Relaxed structures from a DFT study of an ordered monolayer of the silanetriol C2H8O3Si (O-H* + R-Si(OH)3 → O-Si(OH)2R* + H2O, R = ethyl) on α-cristobalite SiO2(101) with 4.9 single silanols per nm²

They can include metastable forms, forms that only their symmetry keeps from distorting, and reference structures, such as a clean host or a free molecule. Many lattices were held, and may come from another functional. Learned potentials proposed many of the starting structures, and made any amorphous part.

A slab (4 C, 16 H, 20 O and 10 Si atoms), relaxed in rev-vdW-DF2 with the first 10 atoms held:
50
Lattice="3.7273 -3.173 0 5.4021 6.3459 0 0 0 30" pbc="T T F"
H 7.08 2.814 1
H 1.73 0.184 1.474
O 5.86 1.102 2.332
Si 6.589 2.542 2.355
Si 2.254 0.294 2.843
O 5.539 3.691 2.773
O 3.727 -0.357 2.898
Si 5.232 0.017 3.345
O 2.383 1.84 3.29
O 7.806 2.577 3.414
O 1.286 -0.493 3.896
Si 5.38 4.89 3.86
O 5.239 0.624 4.865
O 5.198 4.254 5.34
Si 4.84 0.329 6.418
O 4.214 -1.158 6.542
O 7.457 3.695 6.687
Si 5.966 4.333 6.773
O 3.721 1.393 6.933
O 0.711 -0.476 7.292
Si 3.489 -2.327 7.396
O 6.158 0.474 7.37
O 5.083 3.48 7.821
Si 3.658 2.713 7.891
O 3.281 -1.935 8.975
O 3.387 2.355 9.46
H 2.092 -0.49 9.659
H 5.627 -0.051 10.054
O 4.54 5.258 10.121
Si 3.732 -2.852 10.317
O 1.617 0.055 10.322
H 5.025 4.405 10.295
O 4.785 0.261 10.462
H 6.589 2.468 10.453
Si 4.374 1.815 10.713
O 5.693 2.821 10.712
C 3.243 -2.109 11.944
H 7.558 4.42 11.921
H 3.721 -1.127 12.064
H 2.52 1.501 12.274
C 3.471 2.055 12.313
H 3.202 3.125 12.388
H 4.799 5.478 12.994
C 3.595 -3.05 13.112
H 0.955 -0.038 13.192
H 4.534 0.556 13.513
C 4.308 1.634 13.534
H 5.269 2.174 13.57
H 3.249 -2.632 14.07
H 3.773 1.843 14.474

A slab (4 C, 16 H, 20 O and 10 Si atoms), relaxed in rev-vdW-DF2 with the first 10 atoms held:
50
Lattice="3.7273 -3.173 0 5.4021 6.3459 0 0 0 30" pbc="T T F"
H 7.08 2.814 1
H 1.73 0.184 1.474
O 5.86 1.102 2.332
Si 6.589 2.542 2.355
Si 2.254 0.294 2.843
O 5.539 3.691 2.773
O 3.727 -0.357 2.898
Si 5.232 0.017 3.345
O 2.383 1.84 3.29
O 7.806 2.577 3.414
O 1.29 -0.493 3.894
Si 5.381 4.894 3.86
O 5.236 0.591 4.868
O 5.206 4.313 5.364
Si 4.818 0.564 6.438
O 3.809 1.807 6.71
O 7.424 3.882 6.793
Si 5.953 4.564 6.789
O 4.089 -0.819 6.859
O 0.729 -0.209 7.171
O 6.14 0.755 7.372
Si 3.451 -2.144 7.521
Si 3.646 2.975 7.839
O 5.015 3.869 7.925
O 3.265 -1.995 9.142
O 3.449 2.311 9.292
H 5.528 4.661 9.621
O 7.112 2.344 9.883
H 6.234 1.96 10.099
O 6.254 4.901 10.24
Si 7.555 3.874 10.304
H 4.282 0 10.382
H 1.582 0.243 10.559
O 5.184 0.238 10.673
Si 2.688 2.312 10.758
O 2.257 0.761 11.057
H 4.184 3.875 11.877
C 2.875 -2.326 12.01
H 3.725 -3.02 12.092
H 3.281 -1.309 12.14
H 4.673 2.196 12.149
C 3.801 2.87 12.129
H 6.831 2.711 13.03
C 7.252 3.725 13.121
H 6.41 4.436 13.097
H 5.939 0.35 13.499
C 3.105 2.877 13.501
H 2.776 1.864 13.785
H 7.724 3.796 14.114
H 3.78 3.244 14.291

A slab (4 C, 16 H, 20 O and 10 Si atoms), relaxed in rev-vdW-DF2 with the first 10 atoms held:
50
Lattice="3.7273 -3.173 0 5.4021 6.3459 0 0 0 30" pbc="T T F"
H 7.08 2.814 1
H 1.73 0.184 1.474
O 5.86 1.102 2.332
Si 6.589 2.542 2.355
Si 2.254 0.294 2.843
O 5.539 3.691 2.773
O 3.727 -0.357 2.898
Si 5.232 0.017 3.345
O 2.383 1.84 3.29
O 7.806 2.577 3.414
O 1.289 -0.494 3.895
Si 5.381 4.891 3.863
O 5.222 0.616 4.87
O 5.204 4.27 5.349
O 4.381 -1.379 6.427
Si 4.904 0.153 6.399
O 7.492 3.735 6.677
Si 5.966 4.266 6.789
O 3.754 1.097 7.075
O 6.263 0.286 7.29
Si 3.523 -2.358 7.413
O 5.983 5.737 7.478
O 5.166 3.218 7.728
Si 3.722 2.519 7.87
O 3.399 -1.725 8.898
O 3.477 2.229 9.481
H 5.667 4.442 9.847
H 2.524 0.789 9.9
O 7.509 1.6 9.852
H 7.004 2.47 9.9
O 6.495 3.997 10.148
H 4.7 1.008 10.225
Si 2.516 -1.487 10.286
O 2.084 0.078 10.412
Si 3.126 3.464 10.605
O 5.235 0.413 10.795
H 8.932 3.129 11.688
C 3.304 -2.147 11.83
H 4.274 -1.652 11.966
H 4.965 2.826 12.056
C 3.912 3.094 12.243
H 3.162 1.069 12.6
H 3.944 4.068 12.771
H 6.869 3.824 12.979
C 2.405 -1.95 13.065
C 3.227 2.035 13.12
H 2.13 -0.893 13.208
H 2.204 2.343 13.389
H 2.916 -2.286 13.982
H 3.788 1.879 14.055

A slab (4 H, 16 O and 8 Si atoms), relaxed in rev-vdW-DF2 with the first 10 atoms held:
28
Lattice="3.7273 -3.173 0 5.4021 6.3459 0 0 0 30" pbc="T T F"
H 7.08 2.814 1
H 1.73 0.184 1.474
O 5.86 1.102 2.332
Si 6.589 2.542 2.355
Si 2.254 0.294 2.843
O 5.539 3.691 2.773
O 3.727 -0.357 2.898
Si 5.232 0.017 3.345
O 2.383 1.84 3.29
O 7.806 2.577 3.414
O 1.287 -0.498 3.895
Si 5.378 4.887 3.88
O 5.246 0.664 4.837
O 5.173 4.314 5.392
O 3.768 -1.013 6.264
Si 4.547 0.424 6.279
O 3.508 1.636 6.597
Si 5.642 4.515 6.947
O 7.117 3.887 7.205
O 0.383 -0.257 7.338
Si 3.266 -2.043 7.438
O 5.7 0.469 7.434
Si 3.285 2.739 7.785
O 4.576 3.727 7.899
O 3.499 -1.32 8.899
H 4.419 -1.357 9.24
O 2.902 1.977 9.19
H 3.245 1.072 9.327

A slab (2 C, 10 H, 18 O and 9 Si atoms), relaxed in rev-vdW-DF2 with the first 10 atoms held:
39
Lattice="3.7273 -3.173 0 5.4021 6.3459 0 0 0 30" pbc="T T F"
H 7.08 2.814 1
H 1.73 0.184 1.474
O 5.86 1.102 2.332
Si 6.589 2.542 2.355
Si 2.254 0.294 2.843
O 5.539 3.691 2.773
O 3.727 -0.357 2.898
Si 5.232 0.017 3.345
O 2.383 1.84 3.29
O 7.806 2.577 3.414
O 1.285 -0.496 3.898
Si 5.377 4.885 3.865
O 5.249 0.67 4.844
O 5.19 4.245 5.349
O 4.127 -1.106 6.408
Si 4.802 0.373 6.379
O 7.399 3.69 6.78
Si 5.917 4.361 6.804
O 3.716 1.463 6.907
O 0.71 -0.42 7.224
Si 3.482 -2.272 7.333
O 6.09 0.492 7.368
Si 3.592 2.749 7.914
O 4.983 3.604 7.894
O 3.474 -1.873 8.894
H 1.411 0.017 9.381
O 3.209 2.342 9.446
H 3.714 1.6 9.887
O 1.765 -0.291 10.235
H 5.314 -0.191 10.211
Si 3.198 -1.077 10.319
O 4.388 0.082 10.434
H 8.079 2.258 10.611
H 6.602 3.157 11.041
C 7.603 2.864 11.398
C 3.063 -2.252 11.745
H 4.065 -2.563 12.074
H 7.465 2.215 12.277
H 2.607 -1.686 12.577

A slab (2 C, 10 H, 18 O and 9 Si atoms), relaxed in rev-vdW-DF2 with the first 10 atoms held:
39
Lattice="3.7273 -3.173 0 5.4021 6.3459 0 0 0 30" pbc="T T F"
H 7.08 2.814 1
H 1.73 0.184 1.474
O 5.86 1.102 2.332
Si 6.589 2.542 2.355
Si 2.254 0.294 2.843
O 5.539 3.691 2.773
O 3.727 -0.357 2.898
Si 5.232 0.017 3.345
O 2.383 1.84 3.29
O 7.806 2.577 3.414
O 1.285 -0.493 3.896
Si 5.38 4.885 3.866
O 5.225 0.673 4.839
O 5.217 4.247 5.353
Si 4.764 0.494 6.387
O 4.071 -0.966 6.546
O 3.699 1.64 6.831
Si 5.923 4.434 6.813
O 7.4 3.751 6.862
O 0.735 -0.331 7.148
Si 3.493 -2.218 7.395
O 6.064 0.661 7.353
Si 3.556 2.892 7.879
O 4.949 3.742 7.914
O 3.54 -1.965 8.998
O 3.131 2.434 9.386
H 1.315 0.029 9.54
H 3.645 1.682 9.809
H 5.27 -0.019 10.064
Si 3.24 -1.035 10.342
O 1.735 -0.417 10.3
O 4.331 0.226 10.272
H 8.314 3.349 11.752
C 3.373 -2.006 11.914
H 4.439 -2.206 12.107
H 1.642 -1.163 12.962
C 2.723 -1.294 13.113
H 3.159 -0.295 13.277
H 2.869 -1.873 14.038

A slab (2 C, 10 H, 18 O and 9 Si atoms), relaxed in rev-vdW-DF2 with the first 10 atoms held:
39
Lattice="3.7273 -3.173 0 5.4021 6.3459 0 0 0 30" pbc="T T F"
H 7.08 2.814 1
H 1.73 0.184 1.474
O 5.86 1.102 2.332
Si 6.589 2.542 2.355
Si 2.254 0.294 2.843
O 5.539 3.691 2.773
O 3.727 -0.357 2.898
Si 5.232 0.017 3.345
O 2.383 1.84 3.29
O 7.806 2.577 3.414
O 1.285 -0.493 3.895
Si 5.38 4.885 3.866
O 5.22 0.669 4.84
O 5.222 4.246 5.353
Si 4.748 0.51 6.387
O 4.044 -0.942 6.567
O 3.689 1.67 6.81
Si 5.917 4.446 6.817
O 7.39 3.757 6.89
O 0.732 -0.315 7.132
Si 3.488 -2.21 7.406
O 6.046 0.682 7.355
Si 3.542 2.912 7.87
O 4.931 3.768 7.916
O 3.558 -1.974 9.013
O 3.116 2.439 9.373
H 1.307 0.026 9.566
H 3.633 1.688 9.793
H 5.26 0.001 10.045
Si 3.248 -1.034 10.348
O 1.732 -0.45 10.305
O 4.322 0.242 10.261
H 8.385 3.359 11.796
C 3.42 -1.982 11.93
H 4.494 -2.151 12.106
H 1.69 -1.168 13.003
C 2.779 -1.262 13.129
H 3.187 -0.246 13.257
H 2.966 -1.812 14.064

A slab (4 H, 16 O and 8 Si atoms), relaxed in rev-vdW-DF2 with the first 10 atoms held:
28
Lattice="3.7273 -3.173 0 5.4021 6.3459 0 0 0 30" pbc="T T F"
H 7.08 2.814 1
H 1.73 0.184 1.474
O 5.86 1.102 2.332
Si 6.589 2.542 2.355
Si 2.254 0.294 2.843
O 5.539 3.691 2.773
O 3.727 -0.357 2.898
Si 5.232 0.017 3.345
O 2.383 1.84 3.29
O 7.806 2.577 3.414
O 1.287 -0.497 3.895
Si 5.378 4.887 3.878
O 5.243 0.667 4.837
O 5.178 4.306 5.388
O 3.764 -1 6.269
Si 4.546 0.434 6.282
O 3.512 1.65 6.603
Si 5.652 4.517 6.939
O 7.124 3.883 7.206
O 0.398 -0.253 7.313
Si 3.273 -2.046 7.435
O 5.7 0.479 7.435
Si 3.29 2.758 7.785
O 4.581 3.745 7.898
O 3.509 -1.348 8.904
H 4.433 -1.37 9.233
O 2.901 2.015 9.199
H 3.308 1.15 9.398
